Relaxed structures from a DFT study of Cu on Ir's site at the 1/2⟨110⟩ 60° dislocation in Ir (Fm-3m)

They can include metastable forms and reference structures, such as a clean host or a free molecule. Learned potentials proposed many of the starting structures, and made any amorphous part.

The defect in the dipole's cell (CuIr629), relaxed in PBEsol with the first 420 atoms held:
630
Lattice="41.2196 0 -0.6772 1.2199 26.5685 0.7014 0 0 8.1259" pbc="T T T"
Ir 24.336 1.26 -0.314
Ir 35.643 3.057 -0.193
Ir 30.854 3.17 -0.224
Ir 26.027 3.374 -0.24
Ir 32.51 5.323 -0.163
Ir 27.737 5.492 -0.171
Ir 22.82 5.698 -0.175
Ir 40.429 3.069 -0.131
Ir 37.247 5.254 -0.142
Ir 34.148 7.5 -0.118
Ir 38.822 7.468 -0.115
Ir 29.502 7.641 -0.119
Ir 24.94 7.872 -0.109
Ir 20.484 8.04 -0.073
Ir 26.536 10.019 -0.053
Ir 16.011 7.983 0.024
Ir 21.998 10.23 -0.01
Ir 23.564 12.403 0.025
Ir 17.475 10.246 0.074
Ir 19.005 12.484 0.07
Ir 15.953 14.682 0.139
Ir 20.551 14.695 0.09
Ir 22.118 16.889 0.12
Ir 12.946 10.178 0.213
Ir 14.444 12.432 0.158
Ir 11.351 14.57 0.23
Ir 23.715 19.074 0.159
Ir 11.497 7.925 0.259
Ir 9.859 12.287 0.304
Ir 23.893 25.694 0.313
Ir 8.376 9.992 0.387
Ir 5.27 12.09 0.448
Ir 6.76 14.384 0.36
Ir 2.274 7.549 0.544
Ir 6.922 7.704 0.468
Ir 3.773 9.811 0.503
Ir 2.463 0.949 0.604
Ir 3.997 3.19 0.607
Ir 0.762 5.301 0.563
Ir 5.506 5.436 0.586
Ir 7.292 1.122 0.678
Ir 8.803 3.365 0.669
Ir 10.305 5.602 0.677
Ir 12.145 1.304 0.775
Ir 17.028 1.386 0.948
Ir 13.699 3.519 0.879
Ir 21.9 1.357 1.022
Ir 18.641 3.585 1.041
Ir 26.766 1.15 1.052
Ir 33.252 3.097 1.143
Ir 28.447 3.265 1.122
Ir 23.597 3.489 1.104
Ir 15.245 5.711 1.092
Ir 38.034 3.048 1.187
Ir 34.88 5.274 1.2
Ir 39.614 5.263 1.228
Ir 30.131 5.398 1.186
Ir 25.317 5.599 1.183
Ir 20.22 5.746 1.175
Ir 36.484 7.469 1.239
Ir 41.159 7.496 1.235
Ir 31.819 7.558 1.235
Ir 27.206 7.746 1.238
Ir 18.258 8.008 1.315
Ir 22.705 7.995 1.259
Ir 24.265 10.141 1.319
Ir 19.733 10.259 1.379
Ir 25.842 12.299 1.363
Ir 21.284 12.469 1.398
Ir 22.851 14.649 1.43
Ir 5.482 23.209 1.39
Ir 6.988 25.452 1.382
Ir 13.752 7.978 1.495
Ir 15.216 10.219 1.49
Ir 16.726 12.467 1.462
Ir 13.652 14.636 1.533
Ir 18.251 14.704 1.465
Ir 15.171 16.891 1.512
Ir 19.802 16.921 1.481
Ir 12.038 19.034 1.535
Ir 16.707 19.131 1.51
Ir 21.382 19.122 1.511
Ir 8.789 21.141 1.481
Ir 13.537 21.285 1.504
Ir 18.272 21.353 1.531
Ir 10.291 23.387 1.456
Ir 15.081 23.522 1.514
Ir 11.82 25.629 1.454
Ir 12.154 12.372 1.579
Ir 9.054 14.484 1.645
Ir 10.546 16.768 1.584
Ir 7.398 18.868 1.626
Ir 23.007 21.306 1.554
Ir 24.653 23.467 1.613
Ir 19.867 23.557 1.579
Ir 16.652 25.742 1.564
Ir 21.483 25.749 1.647
Ir 9.222 7.81 1.74
Ir 10.664 10.097 1.656
Ir 7.565 12.187 1.735
Ir 5.95 16.577 1.71
Ir 26.309 25.604 1.682
Ir 6.079 9.893 1.807
Ir 4.466 14.286 1.794
Ir 0.049 0.886 1.904
Ir 1.602 3.119 1.934
Ir 3.131 5.362 1.928
Ir 4.603 7.618 1.871
Ir 1.461 9.747 1.895
Ir 2.972 12.011 1.86
Ir 4.875 1.031 1.997
Ir 6.399 3.274 1.99
Ir 7.892 5.521 1.958
Ir 9.719 1.218 2.072
Ir 11.224 3.461 2.081
Ir 14.583 1.353 2.225
Ir 19.468 1.397 2.347
Ir 16.165 3.555 2.34
Ir 12.782 5.647 2.277
Ir 24.336 1.26 2.395
Ir 21.138 3.581 2.435
Ir 35.643 3.057 2.515
Ir 30.854 3.17 2.485
Ir 26.027 3.374 2.469
Ir 32.51 5.323 2.546
Ir 27.737 5.492 2.538
Ir 17.706 5.741 2.507
Ir 22.82 5.698 2.534
Ir 40.429 3.069 2.577
Ir 37.247 5.254 2.567
Ir 34.148 7.5 2.59
Ir 38.822 7.468 2.594
Ir 29.502 7.641 2.589
Ir 24.94 7.872 2.6
Ir 20.484 8.04 2.636
Ir 16.011 7.983 2.732
Ir 26.536 10.019 2.656
Ir 21.998 10.23 2.698
Ir 23.564 12.403 2.733
Ir 4.559 25.355 2.693
Ir 17.475 10.246 2.783
Ir 19.005 12.484 2.778
Ir 15.953 14.682 2.848
Ir 20.551 14.695 2.799
Ir 17.486 16.921 2.847
Ir 22.118 16.889 2.828
Ir 6.395 21.055 2.807
Ir 11.166 21.22 2.848
Ir 7.888 23.301 2.78
Ir 12.688 23.464 2.837
Ir 9.407 25.544 2.772
Ir 12.946 10.178 2.922
Ir 14.444 12.432 2.867
Ir 11.351 14.57 2.938
Ir 12.857 16.839 2.896
Ir 9.711 18.96 2.923
Ir 14.371 19.093 2.871
Ir 19.045 19.142 2.863
Ir 23.715 19.074 2.867
Ir 15.905 21.333 2.87
Ir 20.639 21.343 2.898
Ir 17.475 23.554 2.904
Ir 14.233 25.7 2.857
Ir 11.497 7.925 2.968
Ir 9.859 12.287 3.013
Ir 8.244 16.68 2.993
Ir 22.258 23.529 2.953
Ir 23.893 25.694 3.022
Ir 19.07 25.762 2.969
Ir 8.376 9.992 3.096
Ir 6.76 14.384 3.069
Ir 5.106 18.754 3.079
Ir 6.922 7.704 3.177
Ir 3.773 9.811 3.212
Ir 5.27 12.09 3.156
Ir 2.463 0.949 3.312
Ir 3.997 3.19 3.316
Ir 0.762 5.301 3.272
Ir 5.506 5.436 3.295
Ir 2.274 7.549 3.253
Ir 7.292 1.122 3.386
Ir 8.803 3.365 3.377
Ir 10.305 5.602 3.386
Ir 12.145 1.304 3.484
Ir 13.699 3.519 3.587
Ir 17.028 1.386 3.657
Ir 21.9 1.357 3.731
Ir 18.641 3.585 3.749
Ir 26.766 1.15 3.761
Ir 28.447 3.265 3.831
Ir 23.597 3.489 3.813
Ir 15.245 5.711 3.801
Ir 38.034 3.048 3.895
Ir 33.252 3.097 3.852
Ir 34.88 5.274 3.908
Ir 39.614 5.263 3.937
Ir 30.131 5.398 3.894
Ir 25.317 5.599 3.892
Ir 20.22 5.746 3.883
Ir 36.484 7.469 3.947
Ir 41.159 7.496 3.944
Ir 31.819 7.558 3.943
Ir 27.206 7.746 3.947
Ir 18.258 8.008 4.023
Ir 22.705 7.995 3.968
Ir 24.265 10.141 4.028
Ir 19.733 10.259 4.088
Ir 25.842 12.299 4.071
Ir 21.284 12.469 4.106
Ir 22.851 14.649 4.139
Ir 5.482 23.209 4.098
Ir 6.988 25.452 4.091
Ir 13.752 7.978 4.203
Ir 15.216 10.219 4.199
Ir 16.726 12.467 4.17
Ir 13.652 14.636 4.241
Ir 18.251 14.704 4.174
Ir 15.171 16.891 4.221
Ir 19.802 16.921 4.19
Ir 12.038 19.034 4.244
Ir 16.707 19.132 4.218
Ir 21.382 19.122 4.219
Ir 8.789 21.141 4.19
Ir 13.537 21.285 4.213
Ir 18.272 21.353 4.239
Ir 10.291 23.387 4.164
Ir 15.081 23.522 4.222
Ir 11.82 25.629 4.163
Ir 12.154 12.372 4.288
Ir 10.546 16.768 4.292
Ir 7.398 18.868 4.335
Ir 23.007 21.306 4.263
Ir 24.653 23.467 4.322
Ir 19.867 23.557 4.287
Ir 16.652 25.742 4.273
Ir 9.222 7.81 4.449
Ir 10.664 10.097 4.365
Ir 7.565 12.187 4.444
Ir 9.054 14.484 4.353
Ir 5.95 16.577 4.419
Ir 26.309 25.604 4.39
Ir 21.483 25.749 4.355
Ir 6.079 9.893 4.516
Ir 4.466 14.286 4.503
Ir 0.049 0.886 4.613
Ir 1.602 3.119 4.642
Ir 3.131 5.362 4.637
Ir 4.603 7.618 4.579
Ir 1.461 9.747 4.604
Ir 2.972 12.011 4.569
Ir 4.875 1.031 4.705
Ir 6.399 3.274 4.699
Ir 7.892 5.521 4.667
Ir 9.719 1.218 4.78
Ir 11.224 3.461 4.79
Ir 14.583 1.353 4.933
Ir 16.165 3.555 5.048
Ir 12.782 5.647 4.985
Ir 24.336 1.26 5.103
Ir 19.468 1.397 5.056
Ir 21.138 3.581 5.144
Ir 35.643 3.057 5.224
Ir 30.854 3.17 5.194
Ir 26.027 3.374 5.178
Ir 27.737 5.492 5.246
Ir 17.706 5.741 5.216
Ir 22.82 5.698 5.243
Ir 40.429 3.069 5.286
Ir 32.51 5.323 5.254
Ir 37.247 5.254 5.275
Ir 34.148 7.5 5.299
Ir 38.822 7.468 5.302
Ir 29.502 7.641 5.298
Ir 24.94 7.872 5.308
Ir 20.484 8.04 5.344
Ir 16.011 7.983 5.441
Ir 26.536 10.019 5.365
Ir 21.998 10.23 5.407
Ir 23.564 12.403 5.442
Ir 4.559 25.355 5.402
Ir 17.475 10.246 5.492
Ir 19.005 12.484 5.487
Ir 20.551 14.695 5.508
Ir 22.118 16.889 5.537
Ir 6.395 21.055 5.516
Ir 7.888 23.301 5.489
Ir 12.688 23.464 5.546
Ir 9.407 25.544 5.481
Ir 12.946 10.178 5.63
Ir 14.444 12.432 5.576
Ir 11.351 14.57 5.647
Ir 15.953 14.682 5.556
Ir 12.857 16.839 5.605
Ir 17.486 16.921 5.556
Ir 9.711 18.96 5.631
Ir 14.371 19.093 5.58
Ir 19.045 19.142 5.572
Ir 23.715 19.074 5.576
Ir 11.166 21.22 5.557
Ir 15.905 21.333 5.579
Ir 20.639 21.343 5.607
Ir 17.475 23.554 5.613
Ir 14.233 25.7 5.565
Ir 11.497 7.925 5.676
Ir 9.859 12.287 5.722
Ir 8.244 16.68 5.702
Ir 22.258 23.529 5.662
Ir 23.893 25.694 5.73
Ir 19.07 25.762 5.678
Ir 8.376 9.992 5.804
Ir 6.76 14.384 5.778
Ir 5.106 18.754 5.788
Ir 6.922 7.704 5.885
Ir 3.773 9.811 5.921
Ir 5.27 12.09 5.865
Ir 2.463 0.949 6.021
Ir 3.997 3.19 6.024
Ir 0.762 5.301 5.981
Ir 5.506 5.436 6.003
Ir 2.274 7.549 5.961
Ir 7.292 1.122 6.095
Ir 8.803 3.365 6.086
Ir 10.305 5.602 6.094
Ir 12.145 1.304 6.192
Ir 13.699 3.519 6.296
Ir 17.028 1.386 6.366
Ir 21.9 1.357 6.439
Ir 26.766 1.15 6.47
Ir 28.447 3.265 6.539
Ir 23.597 3.489 6.521
Ir 18.641 3.585 6.458
Ir 15.245 5.711 6.509
Ir 38.034 3.048 6.604
Ir 33.252 3.097 6.561
Ir 34.88 5.274 6.617
Ir 39.614 5.263 6.645
Ir 30.131 5.398 6.603
Ir 25.317 5.599 6.6
Ir 20.22 5.746 6.592
Ir 36.484 7.469 6.656
Ir 41.159 7.496 6.652
Ir 31.819 7.558 6.652
Ir 27.206 7.746 6.655
Ir 18.258 8.008 6.732
Ir 22.705 7.995 6.677
Ir 24.265 10.141 6.737
Ir 19.733 10.259 6.796
Ir 25.842 12.299 6.78
Ir 21.284 12.469 6.815
Ir 22.851 14.649 6.848
Ir 5.482 23.209 6.807
Ir 6.988 25.452 6.799
Ir 13.752 7.978 6.912
Ir 15.216 10.219 6.908
Ir 16.726 12.467 6.879
Ir 18.251 14.704 6.882
Ir 15.171 16.891 6.929
Ir 19.802 16.921 6.899
Ir 16.707 19.132 6.927
Ir 21.382 19.122 6.928
Ir 8.789 21.141 6.899
Ir 13.537 21.285 6.922
Ir 18.272 21.353 6.948
Ir 10.291 23.387 6.873
Ir 15.081 23.522 6.931
Ir 11.82 25.629 6.871
Ir 12.154 12.372 6.997
Ir 13.652 14.636 6.95
Ir 10.546 16.768 7.001
Ir 7.398 18.868 7.043
Ir 12.038 19.034 6.952
Ir 23.007 21.306 6.971
Ir 24.653 23.467 7.03
Ir 19.867 23.557 6.996
Ir 16.652 25.742 6.982
Ir 10.664 10.097 7.074
Ir 9.054 14.484 7.062
Ir 5.95 16.577 7.128
Ir 26.309 25.604 7.099
Ir 21.483 25.749 7.064
Ir 9.222 7.81 7.158
Ir 6.079 9.893 7.224
Ir 7.565 12.187 7.153
Ir 4.466 14.286 7.211
Ir 0.049 0.886 7.322
Ir 3.131 5.362 7.346
Ir 4.603 7.618 7.288
Ir 1.461 9.747 7.313
Ir 2.972 12.011 7.277
Ir 4.875 1.031 7.414
Ir 1.602 3.119 7.351
Ir 6.399 3.274 7.407
Ir 7.892 5.521 7.376
Ir 9.719 1.218 7.489
Ir 11.224 3.461 7.498
Ir 14.583 1.353 7.642
Ir 12.782 5.647 7.694
Ir 19.468 1.397 7.765
Ir 16.165 3.555 7.757
Ir 21.138 3.581 7.852
Ir 17.706 5.741 7.925
Ir 4.559 25.355 8.11
Ir 6.395 21.055 8.225
Ir 7.888 23.301 8.198
Ir 9.407 25.544 8.19
Ir 12.857 16.839 8.313
Ir 17.486 16.921 8.265
Ir 9.711 18.96 8.34
Ir 14.371 19.093 8.289
Ir 19.045 19.142 8.28
Ir 11.166 21.22 8.266
Ir 15.905 21.333 8.287
Ir 20.639 21.343 8.316
Ir 12.688 23.464 8.254
Ir 17.475 23.554 8.321
Ir 14.233 25.7 8.274
Ir 8.244 16.68 8.411
Ir 22.258 23.529 8.371
Ir 19.07 25.762 8.387
Ir 5.106 18.754 8.497
Ir 34.02 0.873 -0.261
Ir 29.191 1.039 -0.292
Ir 38.845 0.852 -0.191
Ir 35.735 9.693 -0.086
Ir 40.366 9.703 -0.112
Ir 31.113 9.809 -0.072
Ir 37.292 11.9 -0.064
Ir 38.821 14.136 -0.053
Ir 40.333 16.381 -0.076
Ir 41.796 18.629 -0.054
Ir 32.692 11.979 -0.035
Ir 28.119 12.185 -0.006
Ir 34.265 14.154 0.001
Ir 29.711 14.355 0.035
Ir 35.817 16.35 0.024
Ir 25.146 14.571 0.064
Ir 31.299 16.517 0.084
Ir 26.731 16.742 0.108
Ir 37.257 18.605 0.118
Ir 32.924 18.654 0.153
Ir 28.349 18.903 0.158
Ir 35.174 20.837 0.233
Ir 30.181 21.048 0.212
Ir 25.384 21.24 0.206
Ir 40.236 20.883 0.269
Ir 36.816 23.008 0.34
Ir 31.903 23.155 0.288
Ir 27.057 23.378 0.269
Ir 28.733 25.496 0.338
Ir 3.661 16.478 0.445
Ir 38.458 25.209 0.427
Ir 33.597 25.278 0.368
Ir 2.17 14.212 0.515
Ir 41.779 23.073 0.465
Ir 0.67 11.953 0.552
Ir 36.431 0.846 1.12
Ir 31.61 0.94 1.076
Ir 33.42 9.736 1.275
Ir 38.051 9.681 1.259
Ir 28.818 9.906 1.289
Ir 34.991 11.926 1.308
Ir 39.59 11.915 1.264
Ir 30.404 12.082 1.335
Ir 36.543 14.123 1.332
Ir 41.102 14.162 1.253
Ir 38.063 16.37 1.334
Ir 3.971 20.984 1.344
Ir 2.131 25.277 1.272
Ir 31.986 14.234 1.374
Ir 27.433 14.47 1.406
Ir 33.561 16.379 1.408
Ir 39.525 18.629 1.402
Ir 29.023 16.636 1.45
Ir 24.429 16.829 1.468
Cu 35.084 18.583 1.489
Ir 30.646 18.788 1.504
Ir 26.041 19.001 1.513
Ir 32.659 20.926 1.57
Ir 37.756 20.858 1.584
Ir 27.774 21.152 1.565
Ir 29.474 23.273 1.631
Ir 34.35 23.037 1.662
Ir 39.317 23.038 1.739
Ir 36.024 25.218 1.746
Ir 31.163 25.384 1.704
Ir 40.909 25.241 1.846
Ir 1.381 16.412 1.885
Ir 2.834 18.654 1.853
Ir 34.02 0.873 2.448
Ir 29.191 1.04 2.416
Ir 1.478 20.937 2.424
Ir 38.849 0.854 2.518
Ir 35.735 9.693 2.623
Ir 40.366 9.703 2.598
Ir 31.113 9.809 2.635
Ir 37.292 11.899 2.642
Ir 40.332 16.381 2.629
Ir 32.691 11.978 2.677
Ir 28.119 12.183 2.701
Ir 38.821 14.137 2.651
Ir 34.265 14.155 2.709
Ir 29.711 14.354 2.745
Ir 35.809 16.358 2.727
Ir 41.797 18.627 2.651
Ir 3.046 23.115 2.666
Ir 25.146 14.571 2.772
Ir 31.298 16.515 2.787
Ir 26.731 16.742 2.816
Ir 32.904 18.646 2.842
Ir 37.262 18.6 2.787
Ir 28.35 18.903 2.864
Ir 35.241 20.867 2.939
Ir 30.182 21.047 2.92
Ir 25.384 21.24 2.915
Ir 40.238 20.884 2.981
Ir 36.84 23.021 3.047
Ir 31.902 23.154 2.994
Ir 27.058 23.378 2.978
Ir 28.733 25.497 3.048
Ir 38.464 25.215 3.134
Ir 33.596 25.278 3.076
Ir 2.171 14.212 3.224
Ir 3.662 16.478 3.154
Ir 41.78 23.073 3.174
Ir 0.67 11.954 3.261
Ir 36.431 0.846 3.829
Ir 31.609 0.941 3.785
Ir 33.421 9.736 3.984
Ir 38.051 9.684 3.969
Ir 28.818 9.905 3.998
Ir 34.991 11.919 4.015
Ir 39.589 11.917 3.973
Ir 30.4 12.073 4.044
Ir 36.544 14.129 4.034
Ir 41.101 14.164 3.961
Ir 38.074 16.363 4.041
Ir 2.131 25.278 3.981
Ir 31.986 14.238 4.081
Ir 27.433 14.468 4.113
Ir 33.561 16.404 4.115
Ir 39.53 18.616 4.087
Ir 3.969 20.984 4.053
Ir 29.019 16.633 4.158
Ir 24.43 16.828 4.177
Ir 35.081 18.569 4.229
Ir 30.639 18.782 4.199
Ir 26.045 19.001 4.222
Ir 32.639 20.936 4.278
Ir 37.761 20.86 4.293
Ir 27.77 21.151 4.274
Ir 29.473 23.272 4.34
Ir 34.346 23.042 4.366
Ir 39.315 23.04 4.448
Ir 31.162 25.385 4.413
Ir 36.028 25.218 4.454
Ir 1.381 16.413 4.593
Ir 2.833 18.653 4.561
Ir 40.908 25.24 4.554
Ir 29.191 1.039 5.126
Ir 1.47 20.933 5.132
Ir 34.019 0.872 5.157
Ir 38.848 0.854 5.226
Ir 35.736 9.692 5.331
Ir 40.366 9.705 5.306
Ir 31.113 9.809 5.344
Ir 40.334 16.381 5.338
Ir 37.287 11.917 5.351
Ir 32.692 11.982 5.384
Ir 28.118 12.183 5.411
Ir 38.823 14.138 5.361
Ir 34.266 14.152 5.418
Ir 35.826 16.34 5.439
Ir 41.776 18.631 5.37
Ir 3.042 23.113 5.375
Ir 29.711 14.352 5.454
Ir 25.147 14.572 5.481
Ir 31.291 16.51 5.499
Ir 26.732 16.744 5.525
Ir 37.311 18.576 5.502
Ir 32.86 18.651 5.559
Ir 28.373 18.905 5.575
Ir 30.184 21.045 5.628
Ir 25.384 21.24 5.624
Ir 35.224 20.871 5.652
Ir 40.228 20.881 5.687
Ir 31.899 23.156 5.704
Ir 27.058 23.379 5.687
Ir 36.836 23.018 5.758
Ir 38.464 25.215 5.844
Ir 33.601 25.268 5.784
Ir 28.733 25.497 5.756
Ir 2.17 14.212 5.933
Ir 3.66 16.478 5.862
Ir 41.778 23.071 5.883
Ir 0.669 11.954 5.97
Ir 36.431 0.846 6.537
Ir 31.609 0.941 6.493
Ir 33.42 9.736 6.693
Ir 38.05 9.684 6.675
Ir 28.818 9.906 6.707
Ir 34.991 11.919 6.725
Ir 39.589 11.917 6.681
Ir 36.545 14.122 6.75
Ir 41.101 14.163 6.671
Ir 2.13 25.276 6.69
Ir 30.4 12.072 6.751
Ir 31.986 14.237 6.793
Ir 27.432 14.469 6.823
Ir 33.559 16.4 6.834
Ir 38.079 16.359 6.754
Ir 35.092 18.541 6.84
Ir 39.525 18.628 6.836
Ir 3.971 20.985 6.761
Ir 29.019 16.634 6.87
Ir 24.43 16.828 6.885
Ir 30.643 18.788 6.942
Ir 26.044 19.001 6.93
Ir 32.644 20.937 6.983
Ir 37.756 20.857 7
Ir 27.774 21.151 6.981
Ir 29.475 23.272 7.048
Ir 34.354 23.042 7.084
Ir 31.163 25.384 7.121
Ir 39.311 23.038 7.156
Ir 36.027 25.217 7.163
Ir 1.38 16.414 7.301
Ir 2.833 18.654 7.267
Ir 40.906 25.239 7.263
Ir 1.479 20.937 7.841
Ir 3.047 23.115 8.084
